Relaxed surfaces of MgCdS2 (P41212)

Miller indices refer to the conventional cell with roughly a = 7.0 Å, c = 8.2 Å. A slab's termination, or an adsorbate's site, needn't be the most stable one. Unless it was free, the lattice is the bulk crystal's, which may come from another functional.

A (100) slab (8 Cd, 8 Mg and 16 S atoms), relaxed in r2SCAN+rVV10:
32
Lattice="6.9295 0 0 0 8.254 0 0 0 25.8369" pbc="T T F"
S 4.952 2.121 7.126
S 4.837 6.13 7.26
Cd 2.656 2.086 7.852
Mg 2.589 6.181 7.855
S 1.322 4.169 8.145
Cd 5.701 0.003 8.178
Mg 5.756 4.124 8.194
S 1.405 8.224 8.238
Mg 1.156 0.008 10.683
Cd 1.147 4.116 10.74
S 5.533 4.055 10.692
S 5.659 0.064 10.82
S 2.22 2.003 11.557
S 2.117 6.248 11.633
Mg 4.674 2.06 11.749
Cd 4.708 6.187 11.693
Cd 2.221 2.06 14.144
Mg 2.256 6.187 14.087
S 4.812 2.122 14.204
S 4.709 6.13 14.28
S 1.271 4.191 15.017
S 1.396 8.182 15.145
Cd 5.782 8.243 15.097
Mg 5.773 4.135 15.154
S 5.525 4.097 17.598
Mg 1.173 8.251 17.643
S 5.607 0.042 17.692
Cd 1.228 4.13 17.659
Mg 4.341 2.055 17.981
Cd 4.274 6.213 17.985
S 2.093 2.003 18.577
S 1.977 6.248 18.711

A (201) slab (16 Cd, 16 Mg and 32 S atoms), relaxed in r2SCAN+rVV10 with the first 24 atoms held:
64
Lattice="6.9295 0 0 0 17.9033 0 0 0 26.5413" pbc="T T F"
Mg 1.201 4.464 11.183
S 2.108 2.223 11.341
Cd 4.688 2.158 11.344
S 5.679 4.457 11.35
Cd 2.242 15.309 12.002
S 1.357 12.969 12.095
Cd 5.706 13.013 12.143
S 4.822 15.353 12.051
S 2.214 5.961 12.795
S 5.572 8.196 12.804
Cd 1.223 8.26 12.801
Mg 4.666 5.955 12.962
Mg 2.264 1.22 13.579
S 1.251 16.924 13.639
S 4.716 1.106 13.701
Mg 5.728 16.809 13.761
Mg 1.201 12.074 14.378
S 2.108 9.834 14.536
Cd 4.688 9.769 14.539
S 5.679 12.068 14.545
Cd 2.242 5.017 15.197
S 4.822 5.06 15.245
S 1.357 2.677 15.289
Cd 5.706 2.72 15.337
S 1.38 1.611 7.215
S 4.783 3.95 7.174
Mg 6.028 2.034 7.677
Mg 2.523 3.601 7.727
S 5.682 14.922 7.984
S 2.014 12.362 8.118
Cd 4.357 12.974 8.483
Mg 0.992 14.434 8.54
S 4.89 7.836 8.699
S 1.375 5.364 8.903
Cd 5.668 5.492 8.93
Cd 2.581 7.495 9.312
Cd 1.283 0.624 9.541
S 5.581 0.617 9.6
S 2.231 16.203 9.595
Mg 4.707 16.257 9.738
Mg 2.263 11.464 10.367
Mg 5.727 9.155 10.516
S 1.265 9.259 10.45
S 4.742 11.402 10.494
S 2.192 13.574 15.989
Cd 1.233 15.92 16.043
S 5.566 15.856 15.992
Mg 4.664 13.614 16.171
S 1.241 6.598 16.839
Mg 2.236 8.816 16.808
S 4.708 8.794 16.904
Mg 5.694 6.584 16.982
Cd 4.359 17.613 17.249
Mg 1.224 1.669 17.587
S 5.653 1.779 17.747
S 2.048 17.335 17.893
Cd 5.977 10.681 17.978
Cd 2.588 12.097 18.068
S 4.905 12.813 18.461
S 1.335 10.12 18.635
Mg 4.398 3.582 18.755
Cd 0.836 5.007 18.839
S 5.432 5.642 19.206
S 2.17 3.073 19.317

A (302) slab (24 Cd, 24 Mg and 48 S atoms), relaxed in r2SCAN+rVV10:
96
Lattice="6.9295 0 0 0 28.3764 0 0 0 24.8684" pbc="T T F"
S 2.128 0.643 7.167
S 1.364 22.029 7.181
S 5.57 3.147 7.259
S 1.463 7.627 7.273
S 4.807 10.35 7.326
S 1.966 14.818 7.287
S 4.754 24.395 7.304
S 5.656 17.42 7.376
Mg 6.008 22.432 7.645
Mg 4.393 1.147 7.668
Cd 6.087 8.345 7.712
Cd 4.294 15.456 7.68
Cd 0.938 2.628 7.949
Mg 2.512 23.946 7.92
Cd 2.543 9.692 7.999
Mg 0.932 16.814 7.983
Cd 4.665 4.354 9.238
S 2.184 18.444 9.239
Mg 4.662 18.565 9.249
Cd 5.725 25.632 9.225
S 1.272 11.423 9.311
Mg 5.726 11.466 9.264
S 2.078 4.295 9.434
Mg 1.172 6.541 9.434
Mg 2.268 13.635 9.389
Cd 1.218 20.758 9.369
S 5.513 20.838 9.406
S 1.397 25.514 9.36
Cd 2.282 27.859 9.418
S 4.752 13.679 9.51
S 4.907 28.004 9.494
S 5.628 6.651 9.613
S 2.159 7.906 11.227
S 1.319 0.9 11.298
S 1.398 14.95 11.282
S 2.054 22.131 11.348
Mg 5.783 0.826 11.416
Mg 4.624 7.909 11.42
S 5.45 10.194 11.39
Cd 5.73 15.02 11.382
S 4.929 17.401 11.428
Cd 4.65 22.134 11.376
S 4.822 3.049 11.504
Mg 2.364 3.091 11.55
Cd 2.358 17.273 11.548
Mg 1.122 24.378 11.524
S 5.594 24.449 11.542
Cd 1.094 10.177 11.562
Cd 5.823 4.444 13.32
Cd 4.559 11.539 13.306
Mg 5.829 18.625 13.319
S 2.129 25.644 13.327
Mg 4.587 25.715 13.344
S 1.464 4.315 13.44
Mg 1.159 13.808 13.448
S 1.357 18.667 13.364
Cd 2.265 6.696 13.487
S 1.985 11.522 13.478
Mg 2.318 20.89 13.453
Cd 1.185 27.958 13.492
S 5.519 27.961 13.521
S 4.863 6.767 13.587
S 5.624 13.81 13.641
S 4.784 20.816 13.571
S 2.163 15.065 15.256
S 1.287 8.037 15.358
Mg 4.637 15.175 15.434
S 5.543 17.421 15.434
S 1.443 22.088 15.375
S 2.049 0.878 15.462
Cd 4.683 0.958 15.499
Mg 5.733 8.081 15.48
Cd 5.746 22.234 15.45
S 4.861 24.579 15.508
Mg 1.197 3.151 15.619
S 5.649 3.272 15.63
Mg 2.261 10.25 15.604
S 4.737 10.293 15.557
Cd 1.2 17.362 15.631
Cd 2.261 24.46 15.644
Mg 4.396 4.902 16.885
Cd 6.008 12.024 16.869
Cd 4.402 19.088 16.919
Mg 5.977 26.147 16.948
Cd 0.83 6.26 17.188
Cd 2.622 13.371 17.157
Mg 0.928 20.569 17.2
Mg 2.543 27.66 17.224
S 2.191 4.296 17.492
S 1.342 11.367 17.543
S 5.431 6.898 17.581
S 4.927 14.089 17.596
S 2.105 18.569 17.61
S 1.29 25.698 17.564
S 5.593 21.073 17.701
S 4.829 28.064 17.687

A (101) slab (8 Cd, 8 Mg and 16 S atoms), relaxed in r2SCAN+rVV10 with the first 12 atoms held:
32
Lattice="6.9295 0 0 0 10.7771 0 0 0 24.2732" pbc="T T F"
S 5.572 8.633 10.374
Cd 1.223 8.696 10.39
S 1.357 2.625 11.112
Cd 5.706 2.652 11.17
Cd 2.242 4.888 11.717
S 4.822 4.915 11.776
Cd 4.688 9.621 12.497
S 2.108 9.684 12.514
Mg 1.201 1.094 13.027
S 5.679 1.038 13.184
Mg 5.728 5.799 13.841
S 1.251 5.944 13.759
S 1.926 3.208 7.161
Cd 4.234 3.785 7.65
S 5.631 5.734 7.758
Mg 0.925 5.065 8.196
S 1.339 10.235 8.381
Mg 5.988 10.456 8.847
Mg 2.184 1.599 8.992
S 4.695 1.661 9.094
S 2.186 6.457 9.694
Mg 4.656 6.457 9.841
Mg 2.29 8.046 14.374
S 4.758 7.964 14.442
S 2.259 1.957 15.038
Mg 4.742 2.127 15.219
Cd 0.885 3.941 15.322
S 5.467 4.335 15.76
Cd 6.049 9.45 16.001
S 1.392 8.698 16.524
Cd 2.729 10.688 16.604
S 5.011 0.582 17.111

A (201) slab (32 Cd, 32 Mg and 64 S atoms), relaxed in r2SCAN+rVV10:
128
Lattice="6.9295 0 0 0 35.8067 0 0 0 27.34" pbc="T T F"
S 4.779 3.975 7.133
S 1.383 1.622 7.237
Mg 6.03 2.071 7.668
Mg 2.535 3.609 7.75
S 5.662 32.857 7.913
S 5.661 14.962 7.983
S 1.973 30.265 8.104
S 1.989 12.391 8.156
Cd 4.3 30.94 8.434
Cd 4.327 13.033 8.493
S 4.879 7.877 8.633
Mg 0.947 14.45 8.613
Mg 0.941 32.328 8.575
S 4.791 25.807 8.665
S 1.383 5.364 8.938
Cd 5.685 5.543 8.85
S 1.44 23.109 8.908
Cd 6.056 23.849 9.277
Cd 2.599 7.494 9.35
S 5.54 18.632 9.404
Cd 2.523 25.239 9.405
Cd 1.243 0.595 9.544
S 5.538 0.664 9.585
S 2.198 16.245 9.641
S 2.197 34.084 9.642
Mg 4.696 16.398 9.675
Mg 4.673 34.2 9.651
Cd 0.893 18.307 10.149
Mg 2.262 29.325 10.327
Mg 5.755 9.184 10.439
Mg 2.291 11.441 10.366
S 1.292 9.24 10.53
S 4.774 11.432 10.477
S 1.261 27.122 10.496
Mg 5.715 27.146 10.453
S 4.745 29.376 10.451
Mg 1.119 4.445 11.212
Cd 4.668 20.029 11.239
Mg 1.162 22.287 11.182
S 2.065 2.204 11.346
S 5.604 4.513 11.284
Cd 4.656 2.2 11.358
S 2.084 20.059 11.436
S 5.619 22.377 11.357
S 4.926 33.288 11.946
S 4.938 15.4 11.972
S 1.41 12.953 12.099
Cd 5.741 13.023 12.146
Cd 2.383 15.272 12.057
S 1.392 30.846 12.059
Cd 2.356 33.179 12.069
Cd 5.726 30.916 12.159
S 5.46 8.223 12.714
S 5.451 26.13 12.714
S 2.163 5.957 12.805
S 2.16 23.854 12.794
Cd 1.093 8.243 12.901
Cd 1.094 26.15 12.879
Mg 4.627 5.963 12.956
Mg 4.626 23.86 12.991
Mg 2.312 1.211 13.582
S 1.315 16.906 13.643
S 4.78 1.123 13.697
S 4.821 19.038 13.651
Mg 2.37 19.106 13.674
Mg 5.835 34.73 13.666
S 1.356 34.798 13.689
Mg 5.777 16.819 13.758
Mg 1.161 29.976 14.349
Cd 4.558 9.787 14.438
Mg 1.163 12.066 14.384
S 5.627 12.072 14.535
Cd 4.559 27.686 14.461
S 5.625 29.982 14.546
S 1.995 9.806 14.626
S 1.986 27.706 14.626
Cd 2.277 5.007 15.194
S 4.874 5.076 15.241
Cd 2.261 22.92 15.181
Cd 5.848 2.757 15.283
Cd 5.821 20.657 15.271
S 4.857 22.99 15.281
S 1.473 2.629 15.368
S 1.461 20.548 15.394
S 5.548 33.777 15.904
Cd 1.191 15.829 15.982
S 5.53 15.825 15.994
S 2.154 31.459 15.983
S 2.139 13.516 16.056
Mg 4.584 13.584 16.128
Cd 1.203 33.807 16.101
Mg 4.626 31.549 16.158
S 4.756 8.789 16.81
S 4.725 26.714 16.844
S 1.31 6.597 16.863
Mg 2.291 8.845 16.901
S 1.281 24.46 16.889
Mg 2.25 26.69 16.887
Mg 5.756 6.589 16.974
Mg 5.727 24.511 17.013
Cd 4.358 35.529 17.191
Mg 1.231 1.631 17.665
S 5.662 1.784 17.699
Mg 1.208 19.636 17.689
S 5.661 19.752 17.698
S 2.073 17.366 17.755
Cd 4.707 17.435 17.796
Cd 5.988 28.597 17.935
S 2.075 35.204 17.936
Cd 6.064 10.535 17.99
Cd 2.592 29.987 18.063
S 4.848 12.666 18.402
S 4.905 30.727 18.432
Cd 2.22 12.486 18.49
Mg 4.411 3.579 18.727
S 1.414 10.152 18.707
S 1.326 28.029 18.675
Cd 0.863 4.996 18.847
Mg 4.406 21.508 18.765
Cd 0.835 22.896 18.906
S 5.453 5.638 19.184
S 5.437 23.571 19.236
S 2.197 3.067 19.357
S 2.197 20.979 19.427
Mg 5.999 14.421 19.59
Mg 2.565 15.958 19.672
S 4.847 16.408 20.103
S 1.314 14.054 20.207
